Relaxed crystal structures

Cu2BeO4 (I41/amd), relaxed in r2SCAN+U:
{"group": "I4_1/amd", "origin": 2, "cell": {"a": 5.194, "c": 9.794}, "sites": [["Cu", "8c", 0, 0, 0], ["Be", "4b", 0, 0.25, 0.375], ["O", "16h", 0, 0.0078, 0.7261]]}

Cu2TiO4 (I41/amd), relaxed in r2SCAN+U:
{"group": "I4_1/amd", "origin": 2, "cell": {"a": 5.651, "c": 9.81}, "sites": [["Cu", "8c", 0, 0, 0], ["Ti", "4b", 0, 0.25, 0.375], ["O", "16h", 0, 0.0134, 0.7344]]}
